Relaxed point defects in AsV3Ag4Hg4O16 (Pm)

Each is one defect in a periodic cell, named by the atoms that it adds and removes. Nearby atoms may have rearranged, and its site needn't be the most stable one. Unless it was free, the lattice is the bulk crystal's, which may come from another functional.

O in place of one As atom (Ag16As3Hg16O65V12, charge -1, atomic moments summing to 1.9 μB), loosely relaxed in r2SCAN:
112
Lattice="-10.1851 -7.1687 -0.0216 10.1851 -7.1687 0.0216 0.0038 -7.1687 10.8928" pbc="T T T"
V 3.268 -10.994 0.039
Ag -3.532 -3.5 0.038
Hg -0.099 -12.581 0.109
Ag -3.642 -10.752 0.05
Hg 0.095 -9.024 0.127
V 6.889 -7.133 0.206
Ag -7.217 -7.199 0.402
O 8.637 -7.095 0.463
O -3.508 -8.51 0.589
O -3.59 -5.716 0.635
O -8.369 -8.937 1.002
O 6.24 -8.549 0.978
O 6.272 -5.717 0.959
O -1.373 -10.744 1.175
O -1.42 -3.535 1.251
O 3.656 -3.838 1.531
O 3.707 -10.915 1.695
O 1.359 -8.935 1.958
O 0.764 -6.222 1.991
O 1.259 -13.138 2.109
O 3.425 -7.172 2.227
O -6.138 -7.207 2.26
Hg -4.927 -8.87 2.565
As 1.768 -7.408 2.632
Ag -1.462 -6.99 2.578
Hg -4.9 -5.448 2.634
Hg 5.001 -9.017 2.714
Hg 4.977 -5.344 2.748
Ag -1.795 -14.22 2.813
V -1.889 -10.628 2.82
Ag 1.541 -11.029 2.915
Ag -8.489 -9.945 2.855
V -1.853 -3.517 2.886
O 0.759 -14.122 2.975
O -3.678 -10.535 3.024
O 6.561 -10.848 3.152
O -1.198 -9.244 3.522
O -1.361 -12.039 3.634
O 8.894 -9.198 3.636
O -1.141 -4.847 3.673
O -3.395 -7.042 3.878
O 6.308 -7.046 3.947
O 1.155 -13.927 4.264
O 1.557 -7.393 4.332
O 3.888 -9.403 4.536
O -6.263 -12.118 4.627
O 3.796 -12.195 4.681
Ag 3.483 -14.354 4.826
O -6.27 -9.328 4.777
O -8.669 -10.708 4.924
O 1.481 -10.733 5.298
V 3.265 -10.764 5.404
V -6.955 -10.746 5.403
Hg 0.006 -8.881 5.445
Ag 3.735 -7.18 5.36
Hg 0.102 -5.386 5.383
Hg -0.149 -16.109 5.474
Ag -3.757 -10.691 5.477
V -3.386 -14.219 5.592
Hg -0.225 -12.352 5.647
Ag 6.557 -10.653 5.555
V -3.158 -7.086 5.571
O -1.623 -14.206 5.824
O -1.429 -7.101 5.962
O -3.838 -8.508 6.212
O -4.001 -15.65 6.306
O 6.302 -12.854 6.333
O -4.003 -12.812 6.347
O 8.803 -10.692 6.627
O -1.431 -10.548 6.617
O 3.859 -10.692 7.026
O 1.293 -15.865 7.115
O -6.588 -10.844 7.103
O 1.287 -5.708 7.227
O 1.124 -13.055 7.416
O 1.123 -8.523 7.445
O 3.56 -14.403 7.564
O -6.644 -14.349 7.72
As 1.875 -14.485 7.947
Ag 1.65 -10.734 8.033
As 1.85 -7.102 8.03
Hg 4.923 -16.117 8.066
Hg 5.167 -12.531 8.141
Ag -1.385 -14.412 8.157
V -1.738 -17.895 8.294
Ag 1.471 -17.933 8.312
Hg -5.063 -16.095 8.273
Hg -5.168 -12.518 8.31
V -1.98 -10.63 8.273
Ag -1.546 -7.182 8.292
O -3.747 -10.578 8.471
O 6.721 -10.651 8.617
O -1.473 -12.091 8.9
O -1.152 -19.356 8.965
O -0.957 -16.551 9.053
O -3.672 -14.275 9.087
O -1.327 -9.314 9.219
O 6.438 -14.333 9.445
O 1.661 -14.661 9.621
O -8.689 -14.129 9.671
O 4.089 -12.254 9.998
O 3.944 -16.822 10.128
O 3.938 -9.473 10.077
O -6.287 -12.489 10.283
O 1.586 -11.177 10.285
O 1.506 -18.184 10.683
Ag 3.782 -14.504 10.743
V -3.028 -14.258 10.71
Hg 0.198 -12.682 10.685
V 3.292 -10.903 10.758
Hg 0.117 -9.076 10.758
O -1.227 -14.256 10.866

O in place of one As atom (Ag16As3Hg16O65V12, charge -3), loosely relaxed in r2SCAN:
112
Lattice="-10.1851 -7.1687 -0.0216 10.1851 -7.1687 0.0216 0.0038 -7.1687 10.8928" pbc="T T T"
Ag -3.674 -10.667 0.046
Ag -3.556 -3.4 0.005
Hg 0.127 -8.838 0.081
O -1.238 -7.079 0.161
V 6.757 -7.106 0.19
Hg 0.025 -1.68 0.217
O 8.457 -7.188 0.39
O -3.605 -5.652 0.508
O -3.667 -8.413 0.564
Ag -7.284 -6.986 0.565
O 6.195 -5.629 0.928
O 6.108 -8.509 0.968
O -1.523 -10.416 1.188
O -1.402 -3.528 1.198
O 3.687 -10.691 1.518
O 0.957 -13.047 1.589
O 3.589 -3.763 1.564
O 0.854 -6.229 2.023
O 1.25 -8.971 2.169
O -9.335 -9.211 2.269
O 3.412 -7.215 2.309
O -6.143 -7.095 2.449
Ag -1.482 -6.963 2.604
Hg -4.93 -5.425 2.601
Ag -1.093 -14.227 2.689
Hg -5.105 -12.506 2.749
Hg -4.977 -8.78 2.677
As 1.772 -7.475 2.748
Ag 1.574 -11.391 2.791
V -1.968 -10.474 2.831
Hg 5.042 -8.97 2.791
Ag 1.577 -4.174 2.806
V -1.927 -3.544 2.842
O -8.467 -8.343 2.927
O 6.486 -10.94 3.055
O -3.758 -10.436 3.084
O -1.464 -11.946 3.528
O 8.529 -9.227 3.635
O -1.299 -9.129 3.649
O -1.113 -4.799 3.668
O 6.399 -7.066 3.886
O -3.349 -6.983 3.991
O 1.037 -14.902 4.079
O 1.542 -7.327 4.438
O -6.268 -12.2 4.552
O 4.044 -9.39 4.66
O 3.902 -12.182 4.797
O -6.385 -9.414 4.754
Ag 3.33 -14.353 4.95
Hg 0.209 -12.713 4.931
O 1.569 -10.745 5.073
O -8.692 -10.935 5.195
Hg -0.169 -16.304 5.45
V -6.932 -10.843 5.42
V 3.303 -10.755 5.444
Ag 3.794 -7.181 5.436
V -3.259 -14.237 5.504
Ag -3.575 -10.708 5.511
Ag 6.544 -10.651 5.503
Hg 0.019 -8.985 5.465
Hg 0.058 -5.494 5.511
O -1.502 -14.207 5.675
V -3.153 -7.055 5.666
O -1.428 -7.102 6.075
O -3.852 -15.655 6.279
O -3.909 -12.847 6.29
O -3.912 -8.486 6.263
O 6.36 -12.801 6.408
O -1.39 -10.518 6.596
O 8.809 -10.701 6.651
O 1.097 -13.071 7.053
O -6.407 -10.897 7.076
O 3.704 -10.705 7.131
O 1.26 -15.877 7.253
O 1.358 -8.718 7.287
O 3.513 -14.322 7.506
O 1.163 -5.92 7.497
O -6.602 -14.367 7.798
As 1.831 -14.397 7.859
Ag -1.338 -14.203 8.003
Hg -5.13 -8.925 8.035
Hg 5.051 -12.523 8.138
Ag 1.403 -10.959 8.077
As 1.884 -7.332 8.116
Ag 1.551 -18.054 8.164
Hg -5.08 -16.067 8.228
V -1.83 -17.78 8.306
Hg -5.024 -12.512 8.272
V -1.763 -10.604 8.273
Ag -1.464 -7.085 8.434
O -3.505 -10.649 8.547
O 6.616 -10.622 8.566
O -1.101 -12.055 8.893
O -1.217 -16.36 8.968
O -3.569 -14.254 9.022
O -1.191 -19.173 9.141
O -1.094 -9.258 9.121
O 6.357 -14.275 9.406
O 1.518 -14.261 9.528
O -8.669 -14.603 9.745
O 4.102 -16.473 9.993
O 3.902 -12.218 9.976
O -6.387 -12.122 10.008
O -6.231 -16.584 10.141
O 1.582 -17.59 10.447
O 1.495 -10.804 10.481
V 3.306 -17.814 10.745
V -3.029 -14.234 10.686
Ag 3.55 -14.354 10.84
Hg 0.095 -12.454 10.849
V 3.256 -10.828 10.783
Hg -0.091 -19.565 10.886

O in place of one As atom (Ag16As3Hg16O65V12, charge -2, atomic moments summing to 0.9 μB), loosely relaxed in r2SCAN:
112
Lattice="-10.1851 -7.1687 -0.0216 10.1851 -7.1687 0.0216 0.0038 -7.1687 10.8928" pbc="T T T"
O -1.212 -7.11 0.014
Ag -3.525 -3.497 0.007
Ag -3.668 -10.749 0.052
Hg -0.119 -12.569 0.218
Hg 0.114 -9.029 0.157
V 6.834 -7.182 0.179
O 8.554 -7.24 0.401
Ag -7.268 -7.145 0.413
O -3.528 -8.496 0.586
O -3.573 -5.71 0.622
O -8.346 -8.934 0.969
O 6.161 -8.579 0.958
O 6.278 -5.738 0.952
O -1.414 -10.649 1.154
O -1.423 -3.503 1.266
O 3.634 -3.827 1.523
O 3.744 -10.844 1.664
O 1.157 -13.01 1.972
O 0.77 -6.208 2.014
O 1.344 -8.925 2.06
O 3.425 -7.153 2.244
O -6.183 -7.132 2.279
Hg -4.994 -8.804 2.565
Ag -1.45 -7.022 2.583
Hg -4.902 -5.419 2.641
Hg 4.999 -9.008 2.744
As 1.778 -7.387 2.675
Hg 5.003 -5.339 2.72
Ag -1.858 -14.273 2.759
V -1.979 -10.574 2.79
O 0.582 -14.056 2.908
Ag -8.484 -9.862 2.871
V -1.851 -3.529 2.902
Ag 1.567 -11.054 2.965
O -3.766 -10.464 2.983
O 6.567 -10.855 3.173
O -1.574 -12.023 3.556
O -1.253 -9.244 3.577
O 8.889 -9.235 3.693
O -1.145 -4.877 3.666
O -3.402 -7.05 3.891
O 6.297 -7.112 3.963
O 1.035 -13.794 4.196
O 1.574 -7.327 4.376
O -6.216 -12.077 4.586
O 3.941 -9.337 4.594
O 3.797 -12.135 4.666
Ag 3.324 -14.322 4.77
O -6.28 -9.292 4.793
O -8.654 -10.704 4.916
O 1.552 -10.647 5.339
V -6.936 -10.727 5.388
V 3.318 -10.715 5.436
Hg 0.016 -8.886 5.443
Ag 3.768 -7.115 5.384
Hg 0.124 -5.397 5.365
Hg -0.123 -16.096 5.488
Hg -0.217 -12.348 5.493
Ag -3.753 -10.753 5.463
V -3.386 -14.276 5.606
Ag 6.612 -10.699 5.594
V -3.153 -7.115 5.58
O -1.644 -14.257 5.834
O -1.426 -7.114 5.971
O -3.813 -8.559 6.215
O -3.972 -15.716 6.343
O -4.016 -12.865 6.348
O 6.312 -12.89 6.348
O -1.36 -10.669 6.588
O 8.887 -10.793 6.695
O 1.296 -15.897 7.138
O -6.554 -10.847 7.084
O 3.914 -10.708 7.065
O 1.285 -5.721 7.228
O 1.085 -13.099 7.418
O 1.151 -8.538 7.434
O 3.552 -14.405 7.56
O -6.637 -14.342 7.738
As 1.876 -14.498 7.951
Ag 1.615 -10.793 7.981
Hg -5.219 -8.967 8.005
As 1.855 -7.115 8.032
Ag -1.33 -14.395 8.158
Hg 5.142 -12.554 8.155
Ag 1.5 -17.97 8.308
Hg -5.03 -16.112 8.286
Hg -5.148 -12.538 8.33
V -1.92 -10.687 8.251
Ag -1.539 -7.146 8.309
V -1.69 -17.946 8.354
O -3.678 -10.649 8.426
O 6.766 -10.731 8.62
O -1.418 -12.116 8.949
O -1.073 -19.368 9.136
O -0.99 -16.545 9.053
O -3.633 -14.281 9.081
O -1.295 -9.332 9.149
O 6.386 -14.367 9.406
O 1.664 -14.688 9.63
O -8.717 -14.146 9.663
O 4.057 -12.261 10.021
O 4.067 -16.801 10.07
O 3.97 -9.482 10.064
O -6.303 -12.472 10.275
O 1.567 -11.148 10.262
O 1.588 -18.032 10.643
V -3.01 -14.259 10.711
Hg 0.242 -12.704 10.694
Hg 0.112 -9.064 10.746
Ag 3.772 -14.515 10.763
V 3.275 -10.889 10.753
V 3.325 -18.101 10.898

Ag in place of one O atom (Ag17As4Hg16O63V12, charge +1), loosely relaxed in r2SCAN:
112
Lattice="-10.1851 -7.1687 -0.0216 10.1851 -7.1687 0.0216 0.0038 -7.1687 10.8928" pbc="T T T"
Hg -0.05 -5.351 0.029
Ag -3.485 -10.772 0.076
Hg -0.054 -8.892 0.069
V 6.938 -7.138 0.112
Ag -3.68 -3.818 0.171
V -3.417 -7.054 0.279
O 8.653 -7.106 0.425
O -1.669 -7.002 0.457
O 6.323 -8.624 0.701
O -3.91 -8.608 0.865
O 6.237 -5.766 0.9
O -1.354 -10.743 1.224
O -4.14 -5.815 1.206
O -1.38 -3.634 1.159
O 3.747 -10.603 1.457
O 3.688 -3.618 1.513
O -9.015 -8.751 1.628
O 1.129 -13.044 1.783
O 1.161 -5.864 1.848
O 1.147 -8.707 1.86
O -6.746 -7.258 2.198
O 3.481 -7.274 2.208
As 1.746 -14.511 2.409
As 1.793 -7.278 2.549
Hg -5.12 -8.963 2.602
Hg 5.176 -8.934 2.556
Ag 1.497 -3.687 2.64
Ag 1.816 -10.98 2.72
Hg 5.067 -5.398 2.659
Ag -1.551 -14.35 2.756
Ag -1.665 -7.2 2.786
V -1.793 -3.595 2.833
V -1.78 -10.747 2.888
O -3.507 -10.77 3.118
O 6.656 -10.69 3.125
Hg 4.849 -12.362 3.379
O -1.122 -12.182 3.614
O 9.074 -9.351 3.555
O -1.209 -5.022 3.614
O -1.172 -9.32 3.655
O 6.492 -7.254 3.928
O -3.754 -7.199 3.995
O 1.319 -14.57 4.067
O 1.469 -7.261 4.22
O -6.326 -12.315 4.398
O -6.168 -9.529 4.417
O 4.07 -9.214 4.491
Ag 2.727 -13.022 4.836
O -8.638 -10.781 4.982
O 1.742 -10.673 5.04
V -6.914 -10.905 5.193
V 3.437 -10.555 5.287
Hg -0.058 -16.143 5.446
Hg 0.004 -8.897 5.416
Ag 3.63 -7.188 5.389
Hg 0.014 -5.411 5.364
Ag -3.645 -10.723 5.451
Ag 6.551 -10.72 5.509
V -3.35 -14.368 5.59
Hg -0.28 -12.49 5.551
V -3.319 -7.154 5.642
O -1.626 -14.384 5.937
O -1.593 -7.115 5.883
Ag 3.773 -15.245 5.963
O -3.987 -12.908 6.247
O 6.182 -12.881 6.348
O -3.924 -8.592 6.433
O 6.179 -8.583 6.416
O -1.476 -10.694 6.591
O 8.781 -10.623 6.652
O -6.473 -10.896 6.849
O 3.878 -10.667 6.906
O 1.238 -12.842 7.061
O 1.228 -15.691 7.216
O 1.219 -8.594 7.207
O 1.176 -5.749 7.199
O -6.695 -14.317 7.697
O 3.431 -14.188 7.81
As 1.718 -14.239 7.964
As 1.791 -7.155 7.952
Ag 1.603 -17.903 8.109
Hg -5.098 -12.496 8.11
Ag 1.653 -10.718 8.11
Hg 5.196 -12.488 8.227
Ag -1.408 -7.051 8.223
V -1.744 -17.798 8.319
Hg -5.032 -16.034 8.301
Ag -1.686 -14.272 8.32
V -1.788 -10.714 8.295
Hg 5.299 -16.088 8.38
O -3.492 -10.789 8.692
O 6.722 -10.663 8.651
O -1.063 -12.118 8.946
O -1.065 -19.224 9.002
O -1.148 -9.258 8.979
O -1.098 -16.381 9.09
O 6.581 -14.223 9.311
O -3.851 -14.127 9.484
O -8.789 -14.317 9.58
O 1.265 -14.184 9.589
O 3.857 -16.378 9.897
O -6.298 -16.45 10.008
O -6.229 -12.056 9.955
O 4.012 -12.12 9.973
O 1.571 -10.84 10.435
O 1.556 -17.886 10.471
V 3.285 -17.816 10.698
Ag -6.543 -14.202 10.748
V 3.293 -10.743 10.737
Hg 0.039 -19.692 10.842
Ag 3.482 -14.233 10.75
Hg -0.028 -8.972 10.775

Ag in place of one O atom (Ag17As4Hg16O63V12, charge +3), loosely relaxed in r2SCAN:
112
Lattice="-10.1851 -7.1687 -0.0216 10.1851 -7.1687 0.0216 0.0038 -7.1687 10.8928" pbc="T T T"
Hg 0.015 -8.977 0.02
Hg -0.082 -1.791 0.002
Ag -3.415 -10.777 0.075
V -3.256 -7.158 0.1
Ag -3.566 -3.598 0.081
V 6.854 -7.136 0.18
O -1.494 -7.113 0.334
O 8.573 -7.102 0.495
O -3.861 -8.611 0.833
O -3.909 -5.766 0.838
O 6.242 -8.573 0.875
O 6.175 -5.728 0.925
O -1.35 -3.667 1.169
O -1.333 -10.785 1.295
O 3.709 -10.834 1.547
O -6.546 -10.763 1.57
O -9.047 -8.7 1.76
O 1.152 -13.02 1.855
O 1.252 -8.815 1.859
O 1.181 -5.983 1.934
O -6.729 -7.286 2.194
O 3.54 -7.391 2.414
As 1.76 -14.467 2.527
Hg -5.057 -9.041 2.573
As 1.825 -7.386 2.618
Hg -5.305 -5.426 2.558
Ag 1.538 -10.917 2.733
Hg 5.128 -9.071 2.739
Ag -1.549 -7.077 2.688
Hg 5.041 -5.38 2.707
Ag 1.468 -3.736 2.681
Ag -1.648 -14.243 2.848
V -1.819 -3.633 2.823
V -1.716 -10.715 2.959
O 6.618 -10.878 3.061
O -3.423 -10.814 3.217
O 8.897 -9.339 3.578
O -1.179 -9.188 3.578
O -1.119 -4.999 3.649
O -0.911 -12.072 3.755
O -3.772 -7.036 3.762
O -3.763 -14.35 4.048
O 1.396 -14.505 4.187
O 1.473 -7.468 4.295
O -6.098 -9.476 4.426
O 3.434 -12.363 4.481
O -6.298 -12.256 4.476
O 4.452 -9.85 4.773
O -8.587 -10.685 5.016
V -6.858 -10.796 5.23
Ag 2.236 -9.465 5.152
Hg 0.009 -16.112 5.395
Ag 3.453 -14.616 5.385
Ag 7.066 -10.227 5.389
Ag 3.931 -7.185 5.359
V -3.569 -6.808 5.428
Hg 0.063 -5.397 5.371
Hg 0.092 -12.551 5.495
V 4.342 -11.399 5.549
Ag -3.772 -10.568 5.528
Hg -0.54 -8.778 5.614
V -3.29 -14.258 5.704
O -1.558 -14.36 5.906
O 5.881 -12.356 5.887
O -1.916 -6.876 5.926
O -4.373 -8.066 6.231
O -3.886 -12.788 6.395
O -4 -15.603 6.544
O -1.612 -10.568 6.587
O 8.912 -10.692 6.684
O -6.392 -10.753 6.893
O 3.57 -11.129 7.028
O 1.091 -8.618 7.13
O 1.317 -15.726 7.222
O 1.169 -5.763 7.161
O 1.125 -12.88 7.275
O -6.751 -14.439 7.609
O 3.516 -14.205 7.803
As 1.749 -7.201 7.891
As 1.802 -14.298 8.005
Ag 1.609 -17.919 8.116
Hg 5.009 -16.105 8.171
Hg -5.098 -12.533 8.175
Ag 1.541 -10.715 8.185
V -1.766 -17.925 8.315
Hg -5.054 -16.14 8.331
Ag -1.491 -14.308 8.274
V -1.914 -10.638 8.302
Ag -1.557 -7.121 8.254
Hg 5.176 -12.59 8.44
O 6.656 -10.891 8.558
O -3.638 -10.589 8.646
O -1.267 -12.075 8.932
O -1.081 -19.321 9.03
O -1.176 -9.256 9.049
O -1.227 -16.498 9.116
O -3.716 -14.309 9.339
O 6.452 -14.305 9.372
O -8.837 -14.387 9.513
O 1.346 -14.297 9.639
O -6.3 -12.226 9.945
O 3.848 -16.557 10.024
O 3.869 -9.453 9.99
O 3.783 -12.285 10.19
O 1.523 -17.997 10.518
O 1.449 -10.845 10.537
Ag -6.674 -14.406 10.687
V 3.257 -17.989 10.755
V 3.194 -10.826 10.828
Hg 0.025 -19.786 10.885
Ag 3.544 -14.447 10.864
Hg -0.003 -12.567 10.855

Ag in place of one O atom (Ag17As4Hg16O63V12, charge -1), loosely relaxed in r2SCAN:
112
Lattice="-10.1851 -7.1687 -0.0216 10.1851 -7.1687 0.0216 0.0038 -7.1687 10.8928" pbc="T T T"
Hg 0.04 -1.784 0.022
V -3.308 -7.215 0.133
V 6.932 -7.182 0.092
O -1.551 -7.096 0.34
O 8.65 -7.049 0.423
Ag -3.872 -3.877 0.565
O -3.824 -8.75 0.741
O -1.483 -10.757 0.824
O 6.362 -8.662 0.768
O 6.13 -5.863 0.84
O -4.03 -6.019 1.061
O -1.121 -3.632 1.274
O 3.676 -3.745 1.436
O 3.604 -10.742 1.62
O -8.731 -8.842 1.647
O 1.221 -8.763 1.802
O 1.159 -13.197 1.865
O 1.08 -5.938 1.907
O -6.558 -7.209 2.238
O 3.454 -7.255 2.307
As 1.934 -14.579 2.46
V -1.938 -10.686 2.506
Hg -5.147 -9.046 2.47
Hg 5.149 -8.981 2.517
As 1.754 -7.345 2.582
Ag 1.241 -10.964 2.71
Ag 1.583 -3.801 2.744
Ag -1.404 -14.235 2.816
Ag -1.631 -6.973 2.757
Hg 5.043 -5.471 2.758
O -3.666 -10.831 2.94
V -1.627 -3.536 2.909
O 6.826 -10.691 3.052
O -1.398 -9.223 3.179
O -1.135 -11.994 3.251
O 9.153 -9.226 3.62
Hg 4.783 -12.523 3.672
O -1.077 -4.944 3.764
O -3.619 -14.213 3.887
O -3.76 -7.14 3.952
O 1.631 -14.751 4.136
O 1.376 -7.415 4.247
O -6.131 -9.542 4.415
O -6.373 -12.292 4.543
O 4.407 -9.001 4.562
Ag 1.995 -12.754 4.945
O 2.204 -10.578 4.926
O -8.61 -10.732 5.082
Ag -3.695 -10.607 5.23
V 3.86 -10.477 5.196
Hg -0.026 -9.208 5.222
V -6.89 -10.827 5.286
Ag 6.754 -10.675 5.425
Hg -0.028 -15.993 5.514
Ag 3.849 -14.73 5.509
Ag 3.462 -7.15 5.486
Hg 0.048 -5.456 5.546
V -3.223 -14.185 5.562
V -3.271 -7.158 5.603
Hg -0.626 -11.784 5.655
O -1.479 -13.945 5.809
O -1.546 -7.318 5.8
O -3.617 -15.666 6.333
O -4.045 -12.871 6.315
O 6.416 -12.828 6.359
O -4.137 -8.437 6.361
O 8.852 -10.638 6.544
O 4.219 -10.632 6.827
O -6.396 -10.746 6.946
O -2.275 -10.461 6.958
O 1.294 -12.937 7.239
O 1.274 -15.751 7.264
O 1.112 -8.55 7.333
O 1.311 -5.744 7.292
O -6.664 -14.388 7.807
O 3.557 -14.392 7.802
As 1.845 -14.327 8.031
Ag 1.072 -10.751 7.973
Ag -1.433 -7.161 8.149
As 1.81 -7.2 8.072
Ag 1.64 -17.89 8.174
V -1.752 -17.827 8.201
Hg -4.943 -16.02 8.197
Ag -1.53 -14.259 8.208
Hg 5.223 -12.558 8.152
Hg -5.11 -12.469 8.184
Hg 5.113 -16.166 8.348
O 6.7 -10.646 8.518
V -2.115 -10.619 8.625
O -1.139 -19.284 8.846
O -1.092 -16.414 8.942
O -1.242 -12.072 8.974
O -3.767 -10.699 9.222
O -1.273 -9.214 9.239
O -3.79 -14.252 9.346
O 6.541 -14.321 9.303
O -8.747 -14.276 9.708
O 1.407 -14.338 9.674
O 3.959 -12.188 9.853
O -6.278 -12.122 10.041
O 3.869 -9.367 9.991
O 3.76 -16.477 10.115
O 1.529 -10.891 10.363
O 1.455 -18.011 10.546
Ag -6.426 -14.32 10.738
V 3.257 -10.818 10.658
Hg -0.021 -19.724 10.825
Ag -3.696 -18.104 10.799
Ag 3.596 -14.263 10.826
Hg 0.003 -12.572 10.84
V 3.197 -17.925 10.851
Hg -0.042 -16.104 10.875

Ag in place of one Hg atom (Ag17As4Hg15O64V12, charge -1), loosely relaxed in r2SCAN:
112
Lattice="-10.1851 -7.1687 -0.0216 10.1851 -7.1687 0.0216 0.0038 -7.1687 10.8928" pbc="T T T"
Hg -0.009 -5.403 0.005
Hg -0.005 -1.778 -0.001
Ag -3.558 -10.759 0.055
V -3.313 -7.197 0.111
Ag -3.615 -3.642 0.126
V 6.839 -7.183 0.18
O -1.566 -7.19 0.385
O 8.567 -7.177 0.447
O -3.927 -5.799 0.829
O -3.957 -8.615 0.89
O 6.199 -8.61 0.918
O 6.207 -5.754 0.916
O -1.379 -10.758 1.189
O -1.363 -3.598 1.2
O -6.463 -10.761 1.51
O 3.683 -10.718 1.494
O 1.136 -12.92 1.827
O -9.031 -8.591 1.8
O 1.178 -8.597 1.835
O 1.185 -5.754 1.826
O -6.725 -7.151 2.256
O 3.484 -7.175 2.282
As 1.775 -14.336 2.545
As 1.789 -7.176 2.556
Ag 1.62 -10.774 2.734
Hg 5.07 -9.042 2.733
Hg -5.104 -8.923 2.701
Ag -1.622 -7.16 2.744
Hg 5.075 -5.365 2.735
Ag 1.566 -3.584 2.705
Ag -1.583 -14.347 2.781
Ag 5.104 -12.536 2.751
V -1.792 -10.752 2.863
V -1.766 -3.598 2.879
O -3.521 -10.752 3.134
O 6.708 -10.769 3.16
O -1.162 -12.178 3.608
O -1.156 -9.327 3.597
O 9.057 -9.331 3.637
O -1.121 -5.028 3.621
O 6.457 -7.154 3.945
O -3.689 -7.223 3.957
O 1.404 -14.336 4.206
O 1.42 -7.172 4.216
O -6.246 -12.163 4.532
O -6.238 -9.327 4.525
O 3.929 -9.318 4.545
O 3.894 -12.116 4.614
O -8.608 -10.749 5.045
O 1.534 -10.731 5.094
Ag 3.704 -14.291 5.25
V -6.876 -10.742 5.285
V 3.284 -10.726 5.345
Ag 3.644 -7.167 5.34
Hg 0.003 -16.104 5.431
Hg 0.009 -12.558 5.423
Hg 0.002 -8.941 5.431
Hg 0.01 -5.405 5.443
Ag -3.527 -10.766 5.485
Ag 6.618 -10.779 5.505
V -3.318 -14.331 5.593
V -3.3 -7.2 5.618
O -1.587 -14.321 5.868
O -1.567 -7.192 5.903
O -3.968 -12.913 6.341
O 6.24 -8.597 6.338
O 6.231 -12.935 6.361
O -3.945 -8.624 6.365
O 8.803 -10.768 6.663
O -1.39 -10.747 6.66
O -6.445 -10.749 6.949
O 3.755 -10.715 7.018
O 1.17 -15.756 7.253
O 1.167 -12.914 7.264
O 1.174 -8.585 7.284
O 1.179 -5.749 7.27
O -6.701 -14.336 7.7
O 3.48 -14.335 7.673
As 1.791 -14.336 7.975
As 1.791 -7.167 8.005
Ag 1.571 -17.919 8.13
Ag -1.578 -14.34 8.226
Hg -5.086 -12.54 8.177
Hg 5.062 -12.526 8.158
Ag 1.579 -10.753 8.151
Hg -5.105 -8.975 8.16
Hg 5.086 -8.973 8.18
Ag -1.585 -7.174 8.249
V -1.786 -17.932 8.313
V -1.785 -10.75 8.335
O -3.507 -10.757 8.63
O 6.671 -10.758 8.613
O -1.143 -16.507 9.042
O -1.148 -19.357 9.06
O -1.139 -12.18 9.056
O -1.14 -9.324 9.073
O -3.758 -14.374 9.323
O 6.434 -14.339 9.402
O -8.757 -14.327 9.643
O 1.431 -14.344 9.636
O -6.269 -16.505 9.991
O 3.909 -16.485 9.971
O -6.262 -12.156 9.967
O 3.937 -12.168 9.996
O 1.533 -17.913 10.483
O 1.557 -10.771 10.514
V 3.27 -17.903 10.734
Ag -6.523 -14.32 10.79
Ag 3.618 -14.331 10.796
V 3.292 -10.757 10.76
Hg -0.007 -19.738 10.886
Hg 0.003 -16.117 10.889
